Relaxed structures from a DFT study of a free-standing (101) film of 8 cation layers cut from polar orthorhombic (Pca21) ZrO2; polar axis c, at +3% biaxial strain, with 1 × (OH⁻ added on the positive face and H⁺ added on the negative face) per 39 Å² cell

They can include metastable forms, forms that only their symmetry keeps from distorting, and reference structures, such as a clean host or a free molecule. Many lattices were held, and may come from another functional. Learned potentials proposed many of the starting structures, and made any amorphous part.

A film (2 H, 33 O and 16 Zr atoms), relaxed in r2SCAN+rVV10:
51
Lattice="5.2141 0 0 0 7.545 0 0 0 29.7" pbc="T T F"
H 0.286 1.275 7.016
O 0.546 0.494 7.506
O 4.757 3.134 9.006
Zr 1.341 0.146 9.246
O 2.466 5.902 9.174
O 2.185 2.179 9.306
Zr 1.112 4.169 9.545
O 0.043 6.03 9.669
Zr 3.788 2.28 10.562
O 0.209 0.98 10.815
Zr 3.706 5.882 10.904
O 2.725 0.19 10.985
O 2.615 4.08 11.005
O 0.003 3.993 11.387
Zr 1.316 0.35 12.577
O 2.83 2.155 12.63
O 4.88 6.666 12.627
Zr 1.486 3.822 12.848
O 2.424 5.79 12.818
O 0.357 2.055 13.437
Zr 3.877 5.95 14.34
O 2.438 0.245 14.408
O 0.319 4.709 14.419
Zr 3.813 1.897 14.53
O 2.787 3.803 14.615
O 4.897 0.092 15.213
O 4.909 2.773 16.211
Zr 1.363 3.984 16.178
O 2.769 5.846 16.175
Zr 1.413 7.519 16.34
O 2.467 1.851 16.372
O 0.335 5.68 17.019
Zr 3.894 2.051 17.905
O 0.334 0.817 18.008
O 2.496 3.895 17.951
Zr 3.806 5.546 18.089
O 2.785 7.435 18.153
O 4.919 3.719 18.824
Zr 1.397 0.031 19.718
O 2.702 1.932 19.712
O 4.862 6.421 19.803
O 2.419 5.504 19.921
Zr 1.356 3.661 20.072
O 0.287 1.719 20.642
Zr 3.9 5.62 21.426
O 2.469 0.036 21.496
Zr 3.72 1.671 21.486
O 0.309 4.524 21.561
O 2.989 3.548 21.744
O 4.669 7.337 22.552
H 0.414 7.333 22.684

A film (2 H, 33 O and 16 Zr atoms), relaxed in r2SCAN+rVV10:
51
Lattice="5.2141 0 0 0 7.545 0 0 0 31.2" pbc="T T F"
H 0.296 1.299 7.011
O 0.548 0.519 7.508
O 4.746 3.16 9.013
O 2.454 5.932 9.182
Zr 1.327 0.172 9.254
O 2.172 2.211 9.316
Zr 1.103 4.194 9.552
O 0.03 6.057 9.674
Zr 3.776 2.312 10.57
O 0.194 1.005 10.821
Zr 3.696 5.916 10.91
O 2.711 0.222 10.993
O 2.607 4.114 11.013
O 5.21 4.02 11.392
Zr 1.305 0.381 12.587
O 2.819 2.191 12.637
O 4.866 6.695 12.638
O 2.407 5.821 12.826
Zr 1.476 3.853 12.853
O 0.347 2.083 13.439
Zr 3.859 5.979 14.345
O 2.433 0.278 14.412
O 0.297 4.727 14.421
Zr 3.805 1.927 14.536
O 2.776 3.846 14.628
O 4.896 0.122 15.217
O 4.903 2.761 16.213
Zr 1.336 4.001 16.181
O 2.761 5.912 16.199
Zr 1.394 0.021 16.353
O 2.443 1.889 16.366
O 0.32 5.714 16.997
Zr 3.848 2.065 17.919
O 2.486 3.937 17.924
O 0.366 0.838 18.053
Zr 3.817 5.593 18.065
O 2.859 0.011 18.187
O 4.881 3.739 18.741
Zr 1.462 0.162 19.772
O 2.698 2.093 19.786
O 2.312 5.604 19.805
O 4.944 6.337 19.876
Zr 1.254 3.666 20.042
O 0.334 1.689 20.668
Zr 3.644 5.684 21.299
O 2.862 0.041 21.49
O 5.046 4.109 21.502
Zr 3.85 2.267 21.635
O 2.558 3.917 21.719
O 4.052 1.82 23.527
H 3.523 1.376 24.189

A film (2 H, 33 O and 16 Zr atoms), relaxed in r2SCAN+rVV10:
51
Lattice="5.2141 0 0 0 7.545 0 0 0 31.2" pbc="T T F"
H 0.259 1.292 7.012
O 0.523 0.502 7.485
O 4.752 3.131 8.976
O 2.459 5.902 9.144
Zr 1.333 0.145 9.217
O 2.18 2.176 9.277
Zr 1.107 4.167 9.515
O 0.036 6.026 9.64
Zr 3.782 2.278 10.532
O 0.201 0.975 10.786
Zr 3.7 5.881 10.874
O 2.718 0.188 10.958
O 2.61 4.08 10.974
O 5.213 3.988 11.356
Zr 1.311 0.345 12.549
O 2.825 2.157 12.598
O 4.872 6.66 12.599
Zr 1.48 3.817 12.817
O 2.413 5.784 12.79
O 0.353 2.047 13.403
Zr 3.866 5.944 14.308
O 2.44 0.243 14.374
O 0.3 4.689 14.384
Zr 3.81 1.891 14.497
O 2.779 3.803 14.592
O 4.902 0.083 15.179
Zr 1.341 3.956 16.144
O 4.907 2.719 16.177
O 2.765 5.871 16.159
O 2.447 1.845 16.334
Zr 1.398 7.523 16.315
O 0.323 5.669 16.96
Zr 3.853 2.016 17.884
O 2.49 3.899 17.885
O 0.367 0.784 18.014
Zr 3.822 5.546 18.029
O 2.864 7.504 18.151
O 4.884 3.69 18.707
Zr 1.47 0.115 19.732
O 2.682 2.044 19.73
O 2.317 5.554 19.78
O 4.95 6.279 19.847
Zr 1.257 3.615 20.005
O 0.323 1.641 20.615
Zr 3.651 5.633 21.268
O 2.881 0.007 21.441
O 5.048 4.048 21.478
Zr 3.858 2.2 21.607
O 2.567 3.853 21.687
O 4.137 1.728 23.492
H 4.711 2.049 24.188
